Relaxed structures: Fm-3m Pd(110) on Pnma BaH2(100)

6 cells of Pd(110) on 2 of BaH2(100), with [001] along [001]; the film is strained by +0.4% and −0.1% in the plane and +0.1% along its normal. The learned potential PET-MAD placed the film on the substrate, for up to three pairs of terminations. DFT then relaxed up to 6 Å on each side of the interface, with the rest of the substrate held and the rest of the film rigid, and the same atoms of each slab alone.

The interface (Ba24H48Pd54), relaxed in r2SCAN+rVV10:
126
Lattice="0 7.8268 0 -8.2546 0 0 0 0 44.8" pbc="T T F"
H -5.154 5.334 6.81
H -1.026 5.334 6.81
H -5.153 0.617 7.149
H -1.026 0.617 7.149
Ba -7.216 6.835 7.742
Ba -3.088 6.835 7.742
Ba -5.155 3.038 8.082
Ba -1.028 3.038 8.082
H -7.222 4.38 8.728
H -3.095 4.38 8.728
H -7.22 1.414 9.386
H -3.093 1.414 9.386
H -5.159 6.381 9.863
H -1.032 6.381 9.863
H -5.158 3.36 10.665
H -1.03 3.36 10.665
Ba -7.22 4.818 11.298
Ba -3.093 4.818 11.298
Ba -5.158 0.873 11.38
Ba -1.031 0.873 11.38
H -7.223 7.278 12.059
H -3.095 7.278 12.059
H -7.223 2.487 12.843
H -3.095 2.487 12.843
H -5.159 5.339 13.24
H -1.032 5.339 13.24
H -5.159 0.549 14.023
H -1.032 0.549 14.023
Ba -7.223 6.934 14.66
Ba -3.095 6.934 14.66
Ba -5.159 3.02 14.796
Ba -1.032 3.02 14.796
H -7.223 4.462 15.432
H -3.095 4.462 15.432
H -7.223 1.426 16.216
H -3.095 1.426 16.216
H -5.159 6.401 16.613
H -1.032 6.401 16.613
H -5.159 3.365 17.397
H -1.032 3.365 17.397
Ba -7.223 4.806 18.034
Ba -3.095 4.806 18.034
Ba -5.159 0.893 18.169
Ba -1.032 0.893 18.169
H -7.223 7.278 18.806
H -3.095 7.278 18.806
H -7.223 2.487 19.589
H -3.095 2.487 19.589
H -5.159 5.339 19.986
H -1.032 5.339 19.986
H -5.159 0.549 20.77
H -1.032 0.549 20.77
Ba -7.223 6.929 21.396
Ba -3.095 6.934 21.4
Ba -5.155 3.026 21.507
Ba -1.036 3.026 21.507
H -7.223 4.458 22.108
H -3.096 4.468 22.119
H -3.096 1.378 23.017
H -7.223 1.412 23.066
H -5.19 6.434 23.387
H -1 6.434 23.387
H -5.159 3.396 24.049
H -1.032 3.395 24.05
Ba -7.223 4.74 24.764
Ba -3.095 4.804 24.771
Ba -5.149 0.949 24.922
Ba -1.043 0.949 24.922
H -3.096 7.263 25.609
H -3.096 2.383 25.711
H -7.225 7.107 26.133
H -7.225 2.003 26.837
Pd -5.848 6.71 27.137
Pd -0.347 6.71 27.137
Pd -3.098 2.841 27.247
Pd -5.822 3.035 27.172
Pd -0.374 3.036 27.172
Pd -3.098 6.901 27.193
Pd -7.225 0.944 28.409
Pd -4.512 0.947 28.512
Pd -1.684 0.947 28.512
Pd -4.454 4.888 28.501
Pd -1.742 4.888 28.501
Pd -7.225 4.873 28.568
Pd -5.849 2.908 29.935
Pd -3.099 2.917 29.897
Pd -0.349 2.908 29.935
Pd -5.85 6.845 29.922
Pd -3.099 6.843 29.882
Pd -0.347 6.845 29.922
Pd -7.226 0.959 31.269
Pd -4.472 0.961 31.289
Pd -1.726 0.961 31.289
Pd -7.226 4.882 31.3
Pd -4.47 4.88 31.277
Pd -1.728 4.88 31.277
Pd -5.85 2.919 32.67
Pd -3.099 2.919 32.67
Pd -0.347 2.919 32.67
Pd -5.85 6.833 32.67
Pd -3.099 6.833 32.67
Pd -0.347 6.833 32.67
Pd -7.225 0.964 34.014
Pd -4.473 0.964 34.014
Pd -1.722 0.964 34.014
Pd -7.225 4.877 34.014
Pd -4.473 4.877 34.014
Pd -1.722 4.877 34.014
Pd -5.844 2.921 35.383
Pd -3.092 2.921 35.383
Pd -0.34 2.921 35.383
Pd -5.844 6.835 35.383
Pd -3.092 6.835 35.383
Pd -0.34 6.835 35.383
Pd -7.219 0.964 36.794
Pd -4.467 0.964 36.794
Pd -1.716 0.964 36.794
Pd -7.219 4.877 36.794
Pd -4.467 4.877 36.794
Pd -1.716 4.877 36.794
Pd -5.842 2.919 38.058
Pd -3.091 2.919 38.058
Pd -0.339 2.919 38.058
Pd -5.842 6.833 38.058
Pd -3.091 6.833 38.058
Pd -0.339 6.833 38.058

The strained slab of Fm-3m Pd(110) alone (Pd54), relaxed in r2SCAN+rVV10:
54
Lattice="0 7.8268 0 -8.2546 0 0 0 0 24" pbc="T T F"
Pd -5.842 2.921 6.607
Pd -3.09 2.92 6.606
Pd -0.338 2.921 6.607
Pd -5.842 6.833 6.607
Pd -3.09 6.833 6.607
Pd -0.338 6.833 6.607
Pd -7.22 0.964 7.853
Pd -4.469 0.964 7.853
Pd -1.717 0.964 7.853
Pd -7.22 4.877 7.855
Pd -4.468 4.877 7.854
Pd -1.717 4.877 7.854
Pd -5.849 2.92 9.269
Pd -3.098 2.92 9.269
Pd -0.346 2.92 9.269
Pd -5.849 6.834 9.269
Pd -3.098 6.834 9.269
Pd -0.346 6.834 9.269
Pd -7.228 0.963 10.636
Pd -4.477 0.963 10.636
Pd -1.725 0.963 10.636
Pd -7.228 4.876 10.636
Pd -4.477 4.876 10.636
Pd -1.725 4.876 10.636
Pd -5.854 2.92 12.009
Pd -3.102 2.92 12.009
Pd -0.35 2.92 12.009
Pd -5.854 6.833 12.009
Pd -3.102 6.833 12.009
Pd -0.35 6.833 12.009
Pd -7.228 0.964 13.352
Pd -4.477 0.964 13.352
Pd -1.725 0.964 13.352
Pd -7.228 4.877 13.352
Pd -4.477 4.877 13.352
Pd -1.725 4.877 13.352
Pd -5.847 2.921 14.721
Pd -3.095 2.921 14.721
Pd -0.344 2.921 14.721
Pd -5.847 6.835 14.721
Pd -3.095 6.835 14.721
Pd -0.344 6.835 14.721
Pd -7.222 0.964 16.132
Pd -4.471 0.964 16.132
Pd -1.719 0.964 16.132
Pd -7.222 4.877 16.132
Pd -4.471 4.877 16.132
Pd -1.719 4.877 16.132
Pd -5.846 2.92 17.396
Pd -3.094 2.92 17.396
Pd -0.343 2.92 17.396
Pd -5.846 6.833 17.396
Pd -3.094 6.833 17.396
Pd -0.343 6.833 17.396
